Relaxed crystal structures

Mg7Zn4GeO12 (P3m1), relaxed in r2SCANh:
{"group": "P3m1", "cell": {"a": 6.046, "c": 7.379}, "sites": [["Mg", "1a", 0, 0, 0], ["Mg", "3d", 0.1666, 0.8334, 0.338], ["Mg", "3d", 0.4995, 0.5005, 0.0037], ["Zn", "1b", "1/3", "2/3", 0.6788], ["Zn", "3d", 0.834, 0.166, 0.6739], ["Ge", "1c", "2/3", "1/3", 0.3393], ["O", "1a", 0, 0, 0.4987], ["O", "1b", "1/3", "2/3", 0.1731], ["O", "1c", "2/3", "1/3", 0.8432], ["O", "3d", 0.1662, 0.8338, 0.8434], ["O", "3d", 0.492, 0.508, 0.5114], ["O", "3d", 0.8404, 0.1596, 0.1625]]}

Mg7CdZn4O12 (P3m1), relaxed in r2SCANh:
{"group": "P3m1", "cell": {"a": 6.042, "c": 7.375}, "sites": [["Mg", "1a", 0, 0, 0], ["Mg", "3d", 0.5007, 0.4993, 0.0018], ["Mg", "3d", 0.8335, 0.1665, 0.3362], ["Cd", "1b", "1/3", "2/3", 0.3363], ["Zn", "1c", "2/3", "1/3", 0.6757], ["Zn", "3d", 0.1657, 0.8343, 0.6728], ["O", "1a", 0, 0, 0.4973], ["O", "1b", "1/3", "2/3", 0.8419], ["O", "1c", "2/3", "1/3", 0.1712], ["O", "3d", 0.1594, 0.8406, 0.161], ["O", "3d", 0.5076, 0.4924, 0.5093], ["O", "3d", 0.8337, 0.1663, 0.8415]]}

CaMg7Zn4O12 (P3m1), relaxed in r2SCANh:
{"group": "P3m1", "cell": {"a": 6.053, "c": 7.368}, "sites": [["Ca", "1a", 0, 0, 0], ["Mg", "1b", "1/3", "2/3", 0.3371], ["Mg", "3d", 0.4999, 0.5001, 0.004], ["Mg", "3d", 0.8323, 0.1677, 0.3392], ["Zn", "1c", "2/3", "1/3", 0.6673], ["Zn", "3d", 0.1683, 0.8317, 0.666], ["O", "1a", 0, 0, 0.4987], ["O", "1b", "1/3", "2/3", 0.8419], ["O", "1c", "2/3", "1/3", 0.1692], ["O", "3d", 0.1729, 0.8271, 0.1773], ["O", "3d", 0.4994, 0.5006, 0.4981], ["O", "3d", 0.8257, 0.1743, 0.831]]}

BaMg7Zn4O12 (P3m1), relaxed in r2SCANh:
{"group": "P3m1", "cell": {"a": 6.188, "c": 7.534}, "sites": [["Ba", "1a", 0, 0, 0], ["Mg", "1b", "1/3", "2/3", 0.3447], ["Mg", "3d", 0.4992, 0.5008, 0.0076], ["Mg", "3d", 0.8315, 0.1685, 0.3474], ["Zn", "1c", "2/3", "1/3", 0.6631], ["Zn", "3d", 0.17, 0.83, 0.663], ["O", "1a", 0, 0, 0.5008], ["O", "1b", "1/3", "2/3", 0.8494], ["O", "1c", "2/3", "1/3", 0.1685], ["O", "3d", 0.1806, 0.8194, 0.1927], ["O", "3d", 0.4985, 0.5015, 0.5008], ["O", "3d", 0.8177, 0.1823, 0.8174]]}

Mg7HgZn4O12 (P3m1), relaxed in r2SCANh:
{"group": "P3m1", "cell": {"a": 6.067, "c": 7.413}, "sites": [["Mg", "1a", 0, 0, 0], ["Mg", "3d", 0.5006, 0.4994, 0.0048], ["Mg", "3d", 0.8336, 0.1664, 0.3396], ["Hg", "1b", "1/3", "2/3", 0.339], ["Zn", "1c", "2/3", "1/3", 0.6828], ["Zn", "3d", 0.1657, 0.8343, 0.6765], ["O", "1a", 0, 0, 0.4997], ["O", "1b", "1/3", "2/3", 0.8454], ["O", "1c", "2/3", "1/3", 0.1754], ["O", "3d", 0.1566, 0.8434, 0.1603], ["O", "3d", 0.5103, 0.4897, 0.5172], ["O", "3d", 0.8337, 0.1663, 0.8447]]}

PbMg7Zn4O12 (P3m1), relaxed in r2SCANh:
{"group": "P3m1", "cell": {"a": 6.134, "c": 7.483}, "sites": [["Pb", "1a", 0, 0, 0], ["Mg", "1b", "1/3", "2/3", 0.3434], ["Mg", "3d", 0.4997, 0.5003, 0.0041], ["Mg", "3d", 0.8321, 0.1679, 0.3419], ["Zn", "1c", "2/3", "1/3", 0.6598], ["Zn", "3d", 0.1689, 0.8311, 0.6636], ["O", "1a", 0, 0, 0.4986], ["O", "1b", "1/3", "2/3", 0.8452], ["O", "1c", "2/3", "1/3", 0.1674], ["O", "3d", 0.1787, 0.8213, 0.1874], ["O", "3d", 0.499, 0.501, 0.4987], ["O", "3d", 0.8197, 0.1803, 0.8203]]}

SrMg7Zn4O12 (P3m1), relaxed in r2SCANh:
{"group": "P3m1", "cell": {"a": 6.118, "c": 7.437}, "sites": [["Sr", "1a", 0, 0, 0], ["Mg", "1b", "1/3", "2/3", 0.3402], ["Mg", "3d", 0.4997, 0.5003, 0.0057], ["Mg", "3d", 0.8317, 0.1683, 0.3433], ["Zn", "1c", "2/3", "1/3", 0.6662], ["Zn", "3d", 0.1693, 0.8307, 0.6648], ["O", "1a", 0, 0, 0.5002], ["O", "1b", "1/3", "2/3", 0.8448], ["O", "1c", "2/3", "1/3", 0.1699], ["O", "3d", 0.1768, 0.8232, 0.1843], ["O", "3d", 0.499, 0.501, 0.4996], ["O", "3d", 0.8214, 0.1786, 0.8256]]}

Mg7Zn4SnO12 (P3m1), relaxed in r2SCANh:
{"group": "P3m1", "cell": {"a": 6.109, "c": 7.453}, "sites": [["Mg", "1a", 0, 0, 0], ["Mg", "3d", 0.1665, 0.8335, 0.3388], ["Mg", "3d", 0.4989, 0.5011, 0.0019], ["Zn", "1b", "1/3", "2/3", 0.6817], ["Zn", "3d", 0.8352, 0.1648, 0.6779], ["Sn", "1c", "2/3", "1/3", 0.3432], ["O", "1a", 0, 0, 0.4985], ["O", "1b", "1/3", "2/3", 0.1744], ["O", "1c", "2/3", "1/3", 0.844], ["O", "3d", 0.1657, 0.8343, 0.8444], ["O", "3d", 0.4884, 0.5116, 0.5184], ["O", "3d", 0.8433, 0.1567, 0.1583]]}
